Relaxed structures from a DFT study of interstitial Ni at the 90° Shockley partial in Si (Fd-3m)

They can include metastable forms and reference structures, such as a clean host or a free molecule. Learned potentials proposed many of the starting structures, and made any amorphous part.

The defect in the dipole's cell (NiSi576), relaxed in r2SCAN:
577
Lattice="18.8602 -18.9094 0.0129 21.0645 18.9094 -0.0214 0 0 15.3992" pbc="T T T"
Si 19.638 -16.151 0.022
Si 21.826 -15.35 0.023
Si 15.07 -12.996 0.019
Si 21.737 -12.993 0.016
Si 17.292 -12.203 0.02
Si 23.923 -12.164 0.014
Si 10.549 -9.859 0.021
Si 17.263 -9.837 0.015
Si 23.9 -9.822 0.01
Si 19.489 -9.053 0.013
Si 19.522 -6.693 0.013
Si 26.131 -6.702 0.001
Si 8.258 -5.883 0.013
Si 15.072 -5.896 0.008
Si 21.751 -5.904 0.009
Si 28.344 -5.935 0.021
Si 28.394 -3.588 0.03
Si 34.816 -3.646 -0.006
Si 8.183 -3.51 0.001
Si 15.172 -3.53 0.006
Si 21.86 -3.545 0.007
Si 3.674 -2.759 0.022
Si 17.447 -2.757 0.006
Si 24.096 -2.756 -0.002
Si 17.745 -0.408 0.014
Si 1.07 0.394 0.03
Si 19.985 0.396 -0.005
Si 20.264 2.745 0.006
Si 34.009 2.71 0.02
Si 7.338 2.787 0.004
Si 13.746 2.89 0.018
Si 29.331 3.439 0.049
Si 22.513 3.541 0.006
Si 36.221 3.547 0.009
Si 15.956 3.6 0.008
Si 29.361 5.835 0.024
Si 16.018 5.934 0.01
Si 22.619 5.9 0.005
Si 18.228 6.706 0.004
Si 24.863 6.677 0.008
Si 31.608 6.65 0.006
Si 24.892 9.044 0.005
Si 11.645 9.055 -0.008
Si 18.248 9.052 0.006
Si 13.852 9.814 0.026
Si 20.456 9.846 0
Si 27.128 9.828 0.015
Si 20.419 12.202 -0.002
Si 27.101 12.204 0.003
Si 16.023 12.93 -0.006
Si 22.628 12.993 -0.003
Si 22.531 15.352 -0.005
Si 18.104 16.133 -0.004
Si 3.338 -0.4 0.082
Si 7.625 0.425 0.075
Si 13.831 12.144 0.059
Si 30.608 -2.858 0.153
Si 13.352 0.608 0.265
Si 31.145 -0.616 0.669
Si 11.137 0.613 1.256
Si 33.333 -0.61 1.69
Si 11.721 -3.424 1.808
Si 10.579 2.863 1.761
Si 16.321 -16.146 1.946
Si 18.522 -15.346 1.948
Si 18.422 -12.989 1.942
Si 25.023 -12.963 1.925
Si 13.896 -12.254 1.942
Si 20.629 -12.2 1.939
Si 13.894 -9.861 1.933
Si 20.598 -9.844 1.935
Si 27.187 -9.825 1.908
Si 16.134 -9.062 1.942
Si 29.405 -9.102 1.926
Si 9.43 -9.038 1.947
Si 22.807 -9.045 1.936
Si 29.402 -6.782 1.932
Si 16.169 -6.686 1.943
Si 22.837 -6.695 1.933
Si 9.435 -6.634 1.934
Si 18.417 -5.908 1.939
Si 25.052 -5.913 1.925
Si 11.688 -5.822 1.872
Si 25.144 -3.561 1.927
Si 18.524 -3.545 1.941
Si 33.752 -2.9 1.932
Si 20.776 -2.754 1.929
Si 14.061 -2.702 1.911
Si 21.052 -0.402 1.914
Si 27.607 -0.431 1.882
Si 23.323 0.389 1.867
Si 37.702 0.402 1.917
Si 23.623 2.738 1.92
Si 4.072 2.758 1.938
Si 16.971 2.752 1.938
Si 32.73 3.387 1.938
Si 19.198 3.542 1.935
Si 25.915 3.491 1.918
Si 6.224 3.604 1.908
Si 12.713 3.725 1.923
Si 32.72 5.803 1.926
Si 19.3 5.897 1.93
Si 25.989 5.868 1.923
Si 12.736 6.032 1.932
Si 14.952 6.73 1.936
Si 21.524 6.694 1.93
Si 8.341 6.762 1.863
Si 28.266 9.032 1.94
Si 14.957 9.056 1.946
Si 21.555 9.054 1.929
Si 17.155 9.841 1.932
Si 23.78 9.844 1.928
Si 17.119 12.183 1.932
Si 23.753 12.21 1.926
Si 19.308 12.986 1.925
Si 25.976 13.008 1.928
Si 19.21 15.337 1.92
Si 21.394 16.142 1.92
Si 21.073 18.5 1.929
Si 31.595 -6.022 2.018
Si 4.829 -3.535 1.951
Si 27.36 -2.789 1.954
Si 7.053 -2.707 1.959
Si 14.534 -0.375 2.012
Si 4.467 0.41 2.005
Si 16.754 0.398 1.964
Si 30.382 2.646 2.029
Si 28.249 6.634 1.961
Si 31.581 -3.698 2.084
Si 6.783 -0.342 2.11
Si 29.8 0.338 2.303
Si 11.234 -0.343 3.465
Si 34.259 0.338 3.699
Si 9.467 3.678 3.696
Si 26.089 -9.075 3.84
Si 12.777 -9.03 3.85
Si 26.093 -6.748 3.85
Si 12.794 -6.63 3.827
Si 24.078 -2.761 3.847
Si 10.659 -2.649 3.756
Si 24.302 -0.407 3.827
Si 36.564 -0.417 3.79
Si 26.519 0.367 3.781
Si 33.985 2.705 3.835
Si 13.687 2.779 3.829
Si 22.529 3.536 3.848
Si 36.208 3.533 3.841
Si 22.631 5.901 3.85
Si 9.45 6.003 3.765
Si 24.878 6.681 3.847
Si 24.91 9.058 3.848
Si 27.145 12.253 3.849
Si 22.618 12.984 3.849
Si 22.516 15.341 3.845
Si 18.105 16.144 3.842
Si 19.642 -16.148 3.874
Si 21.828 -15.346 3.874
Si 15.064 -13.01 3.862
Si 21.732 -12.995 3.865
Si 17.288 -12.214 3.864
Si 23.925 -12.198 3.859
Si 10.548 -9.868 3.866
Si 23.89 -9.856 3.857
Si 17.263 -9.849 3.861
Si 19.489 -9.062 3.86
Si 19.523 -6.702 3.858
Si 28.307 -6.047 3.852
Si 15.057 -5.87 3.866
Si 21.748 -5.907 3.856
Si 8.321 -5.802 3.867
Si 28.332 -3.74 3.86
Si 21.853 -3.552 3.852
Si 34.814 -3.613 3.885
Si 15.132 -3.493 3.872
Si 8.308 -3.387 3.857
Si 3.651 -2.768 3.868
Si 17.428 -2.745 3.868
Si 3.322 -0.408 3.877
Si 17.733 -0.396 3.925
Si 1.086 0.401 3.856
Si 13.433 0.422 3.903
Si 20.007 0.393 3.877
Si 20.278 2.745 3.857
Si 26.987 2.697 3.877
Si 7.293 2.889 3.859
Si 15.904 3.548 3.858
Si 29.356 5.825 3.914
Si 15.995 5.899 3.86
Si 31.608 6.637 3.859
Si 18.21 6.682 3.854
Si 11.642 6.767 3.853
Si 18.239 9.032 3.853
Si 11.639 9.086 3.858
Si 13.858 9.806 3.876
Si 20.445 9.836 3.854
Si 27.149 9.861 3.857
Si 13.843 12.127 3.906
Si 20.411 12.193 3.851
Si 16.019 12.952 3.865
Si 30.467 -2.883 4.013
Si 29.322 3.426 3.974
Si 7.698 0.599 4.126
Si 29.899 -0.631 4.488
Si 9.904 0.603 5.125
Si 27.706 -0.62 5.524
Si 10.444 2.847 5.629
Si 11.711 -3.434 5.741
Si 33.418 -0.425 5.736
Si 37.669 0.392 5.724
Si 8.356 6.742 5.715
Si 16.293 -16.156 5.793
Si 18.502 -15.359 5.797
Si 18.411 -13 5.793
Si 25.021 -12.949 5.798
Si 13.941 -12.205 5.787
Si 20.62 -12.211 5.791
Si 20.587 -9.855 5.788
Si 13.916 -9.829 5.773
Si 27.193 -9.835 5.76
Si 22.795 -9.064 5.781
Si 29.399 -9.072 5.793
Si 9.429 -9.044 5.792
Si 16.152 -9.047 5.784
Si 29.396 -6.751 5.8
Si 16.184 -6.68 5.78
Si 22.818 -6.717 5.782
Si 9.434 -6.644 5.788
Si 31.603 -6.015 5.836
Si 18.43 -5.906 5.783
Si 25.028 -5.948 5.775
Si 11.682 -5.83 5.765
Si 4.815 -3.552 5.784
Si 25.09 -3.612 5.776
Si 18.54 -3.548 5.782
Si 27.298 -2.902 5.763
Si 20.792 -2.753 5.782
Si 33.699 -2.793 5.787
Si 7.024 -2.709 5.774
Si 14.021 -2.696 5.819
Si 21.081 -0.404 5.797
Si 4.31 0.405 5.827
Si 16.594 0.404 5.847
Si 23.326 0.398 5.784
Si 16.958 2.745 5.786
Si 23.608 2.749 5.784
Si 4.076 2.769 5.786
Si 19.193 3.535 5.778
Si 25.882 3.522 5.786
Si 32.856 3.509 5.792
Si 6.233 3.626 5.803
Si 12.658 3.578 5.755
Si 12.703 5.923 5.763
Si 19.298 5.893 5.778
Si 25.976 5.89 5.783
Si 32.784 5.883 5.779
Si 14.916 6.688 5.785
Si 21.525 6.685 5.775
Si 28.231 6.666 5.811
Si 14.938 9.026 5.798
Si 21.556 9.046 5.775
Si 28.258 9.051 5.788
Si 17.145 9.81 5.777
Si 23.78 9.833 5.774
Si 17.119 12.152 5.774
Si 23.749 12.198 5.771
Si 19.302 12.986 5.774
Si 25.97 12.993 5.773
Si 19.211 15.345 5.771
Si 21.398 16.145 5.771
Si 21.081 18.507 5.756
Si 31.579 -3.694 5.884
Si 6.52 -0.376 5.887
Si 14.27 -0.336 5.948
Si 30.631 2.684 5.877
Si 31.221 0.372 6.098
Si 9.811 -0.376 7.312
Si 10.408 -2.682 7.599
Si 26.828 0.322 7.563
Si 9.463 3.671 7.589
Si 9.441 5.993 7.642
Si 19.636 -16.152 7.723
Si 21.824 -15.352 7.722
Si 15.071 -12.995 7.719
Si 21.735 -12.995 7.716
Si 17.292 -12.202 7.72
Si 23.92 -12.168 7.714
Si 10.55 -9.859 7.718
Si 17.264 -9.836 7.715
Si 23.896 -9.827 7.709
Si 19.49 -9.053 7.713
Si 12.787 -9.048 7.7
Si 26.103 -9.049 7.686
Si 12.816 -6.664 7.677
Si 19.524 -6.692 7.713
Si 26.121 -6.712 7.7
Si 28.331 -5.952 7.721
Si 8.258 -5.883 7.712
Si 15.073 -5.895 7.707
Si 21.753 -5.903 7.71
Si 28.366 -3.612 7.724
Si 34.806 -3.64 7.68
Si 8.184 -3.51 7.701
Si 15.172 -3.53 7.705
Si 21.864 -3.543 7.711
Si 3.675 -2.759 7.723
Si 17.447 -2.757 7.706
Si 24.103 -2.755 7.705
Si 17.745 -0.409 7.714
Si 24.488 -0.415 7.652
Si 36.681 -0.411 7.685
Si 1.069 0.394 7.738
Si 19.985 0.395 7.696
Si 34.459 0.371 7.677
Si 20.264 2.745 7.707
Si 27.039 2.689 7.671
Si 34.008 2.715 7.728
Si 7.337 2.787 7.704
Si 13.745 2.89 7.717
Si 29.343 3.434 7.745
Si 22.514 3.541 7.707
Si 36.22 3.549 7.71
Si 15.955 3.6 7.707
Si 29.367 5.832 7.72
Si 16.017 5.935 7.71
Si 22.62 5.9 7.705
Si 11.646 6.734 7.683
Si 18.227 6.705 7.704
Si 24.864 6.677 7.707
Si 31.612 6.651 7.702
Si 24.893 9.044 7.705
Si 11.643 9.055 7.69
Si 18.248 9.051 7.705
Si 13.849 9.816 7.723
Si 20.455 9.846 7.7
Si 27.128 9.828 7.716
Si 20.42 12.202 7.698
Si 27.102 12.204 7.703
Si 16.018 12.934 7.688
Si 22.628 12.993 7.697
Si 22.532 15.352 7.696
Si 18.097 16.136 7.693
Si 30.573 -2.897 7.834
Si 3.338 -0.4 7.786
Si 7.626 0.425 7.774
Si 13.826 12.147 7.752
Si 13.35 0.609 7.964
Si 31.077 -0.647 8.228
Si 11.135 0.613 8.955
Si 33.185 -0.644 9.378
Si 11.721 -3.424 9.508
Si 10.578 2.863 9.461
Si 16.318 -16.145 9.649
Si 18.521 -15.346 9.648
Si 18.422 -12.989 9.642
Si 25.022 -12.965 9.625
Si 13.901 -12.244 9.641
Si 20.63 -12.199 9.639
Si 13.896 -9.855 9.632
Si 20.6 -9.842 9.635
Si 27.185 -9.828 9.607
Si 16.137 -9.058 9.642
Si 29.403 -9.107 9.626
Si 9.431 -9.039 9.645
Si 22.809 -9.043 9.636
Si 29.397 -6.79 9.631
Si 16.171 -6.683 9.643
Si 22.841 -6.692 9.634
Si 9.435 -6.635 9.632
Si 18.419 -5.907 9.639
Si 25.058 -5.91 9.627
Si 11.688 -5.823 9.571
Si 25.16 -3.555 9.632
Si 18.525 -3.543 9.641
Si 33.738 -2.902 9.616
Si 20.777 -2.753 9.631
Si 14.06 -2.702 9.61
Si 21.056 -0.401 9.613
Si 27.698 -0.424 9.62
Si 23.33 0.388 9.562
Si 37.687 0.4 9.625
Si 23.627 2.738 9.618
Si 4.072 2.758 9.637
Si 16.97 2.752 9.637
Si 32.743 3.412 9.64
Si 19.196 3.543 9.633
Si 25.92 3.49 9.613
Si 6.224 3.603 9.607
Si 12.713 3.725 9.622
Si 32.726 5.819 9.626
Si 19.299 5.898 9.63
Si 25.991 5.867 9.621
Si 12.735 6.032 9.631
Si 14.951 6.733 9.635
Si 21.523 6.695 9.629
Si 8.34 6.76 9.563
Si 28.268 9.029 9.639
Si 14.954 9.059 9.644
Si 21.555 9.055 9.628
Si 17.153 9.841 9.629
Si 23.78 9.844 9.627
Si 17.115 12.184 9.626
Si 23.753 12.209 9.625
Si 19.306 12.984 9.623
Si 25.977 13.007 9.628
Si 19.206 15.335 9.614
Si 21.391 16.141 9.619
Si 21.065 18.499 9.635
Si 31.588 -6.028 9.713
Si 4.83 -3.536 9.652
Si 27.382 -2.782 9.663
Si 7.055 -2.707 9.659
Si 14.532 -0.375 9.71
Si 4.471 0.411 9.705
Si 16.751 0.398 9.661
Si 30.412 2.653 9.724
Si 28.253 6.628 9.659
Si 31.574 -3.708 9.768
Si 6.786 -0.342 9.81
Si 29.955 0.333 10.013
Si 11.234 -0.344 11.164
Ni 32.006 -0.231 11.374
Si 34.233 0.393 11.42
Si 9.467 3.678 11.396
Si 26.092 -9.074 11.54
Si 12.777 -9.028 11.55
Si 12.794 -6.629 11.527
Si 24.085 -2.76 11.547
Si 10.659 -2.65 11.456
Si 24.309 -0.407 11.52
Si 36.532 -0.437 11.482
Si 26.526 0.38 11.46
Si 33.992 2.741 11.546
Si 13.686 2.779 11.528
Si 22.528 3.538 11.544
Si 36.219 3.551 11.543
Si 22.631 5.902 11.548
Si 9.449 6.002 11.465
Si 24.878 6.682 11.544
Si 24.911 9.058 11.546
Si 20.41 12.192 11.549
Si 27.145 12.252 11.548
Si 22.617 12.983 11.548
Si 22.514 15.339 11.543
Si 18.097 16.132 11.537
Si 19.643 -16.148 11.573
Si 21.829 -15.344 11.573
Si 15.069 -12.996 11.563
Si 21.733 -12.994 11.565
Si 17.293 -12.207 11.565
Si 23.926 -12.197 11.559
Si 10.547 -9.866 11.567
Si 23.892 -9.854 11.557
Si 17.267 -9.844 11.562
Si 19.492 -9.059 11.56
Si 19.526 -6.699 11.558
Si 26.099 -6.745 11.551
Si 28.315 -6.046 11.555
Si 15.057 -5.869 11.566
Si 21.751 -5.905 11.556
Si 8.321 -5.803 11.566
Si 28.361 -3.738 11.561
Si 21.857 -3.55 11.552
Si 34.805 -3.621 11.57
Si 15.131 -3.493 11.571
Si 8.309 -3.388 11.556
Si 3.65 -2.768 11.567
Si 17.426 -2.744 11.567
Si 3.326 -0.408 11.575
Si 17.729 -0.395 11.621
Si 1.092 0.402 11.551
Si 13.432 0.422 11.602
Si 20.001 0.394 11.571
Si 20.276 2.746 11.555
Si 26.992 2.705 11.574
Si 7.293 2.889 11.558
Si 15.904 3.549 11.558
Si 29.36 5.817 11.613
Si 15.994 5.901 11.559
Si 31.608 6.641 11.559
Si 18.209 6.684 11.553
Si 11.642 6.766 11.553
Si 18.237 9.034 11.551
Si 11.638 9.085 11.559
Si 13.856 9.808 11.577
Si 20.445 9.836 11.553
Si 27.15 9.859 11.555
Si 13.839 12.129 11.605
Si 16.016 12.948 11.559
Si 30.512 -2.888 11.724
Si 29.331 3.415 11.671
Si 7.7 0.599 11.826
Si 29.902 -0.669 12.294
Si 9.905 0.603 12.826
Si 27.665 -0.607 13.221
Si 10.445 2.847 13.33
Si 11.711 -3.434 13.441
Si 33.407 -0.458 13.43
Si 37.668 0.391 13.401
Si 8.356 6.743 13.415
Si 21.082 18.507 13.442
Si 16.296 -16.155 13.491
Si 18.505 -15.359 13.497
Si 18.412 -12.999 13.493
Si 25.022 -12.948 13.498
Si 13.939 -12.203 13.489
Si 20.621 -12.21 13.491
Si 20.589 -9.853 13.488
Si 13.916 -9.827 13.474
Si 27.196 -9.834 13.461
Si 22.798 -9.062 13.481
Si 29.401 -9.072 13.495
Si 9.429 -9.044 13.493
Si 16.152 -9.047 13.484
Si 29.402 -6.75 13.503
Si 16.183 -6.68 13.48
Si 22.821 -6.715 13.482
Si 9.433 -6.644 13.488
Si 31.608 -6.016 13.545
Si 18.429 -5.906 13.482
Si 25.033 -5.945 13.475
Si 11.682 -5.831 13.466
Si 4.815 -3.553 13.482
Si 25.102 -3.609 13.474
Si 18.538 -3.548 13.48
Si 27.318 -2.902 13.461
Si 20.789 -2.752 13.478
Si 33.722 -2.812 13.49
Si 7.024 -2.71 13.473
Si 14.02 -2.696 13.519
Si 21.072 -0.403 13.488
Si 4.313 0.405 13.525
Si 16.594 0.404 13.546
Si 23.311 0.402 13.466
Si 16.958 2.746 13.484
Si 4.077 2.77 13.485
Si 23.605 2.752 13.479
Si 19.193 3.536 13.476
Si 25.878 3.528 13.479
Si 32.849 3.519 13.497
Si 6.234 3.626 13.502
Si 12.659 3.578 13.455
Si 12.704 5.923 13.463
Si 19.297 5.895 13.477
Si 25.974 5.894 13.48
Si 32.78 5.89 13.482
Si 14.917 6.689 13.485
Si 21.525 6.686 13.474
Si 28.231 6.663 13.507
Si 14.937 9.028 13.498
Si 21.555 9.046 13.474
Si 28.259 9.049 13.487
Si 17.144 9.811 13.477
Si 23.78 9.832 13.473
Si 17.118 12.153 13.472
Si 23.748 12.197 13.47
Si 19.302 12.984 13.473
Si 25.97 12.992 13.472
Si 19.208 15.341 13.469
Si 21.396 16.145 13.467
Si 31.599 -3.697 13.605
Si 6.522 -0.376 13.586
Si 14.27 -0.336 13.648
Si 30.628 2.681 13.592
Si 31.221 0.382 13.895
Si 9.811 -0.375 15.012
Si 26.771 0.338 15.245
Si 10.408 -2.682 15.299
Si 24.452 -0.412 15.338
Si 34.494 0.372 15.321
Si 9.463 3.671 15.289
Si 9.441 5.993 15.342
Si 12.786 -9.049 15.401
Si 26.108 -9.042 15.386
Si 12.816 -6.665 15.377
Si 36.706 -0.412 15.367
Si 27.025 2.698 15.368
Si 11.646 6.733 15.383
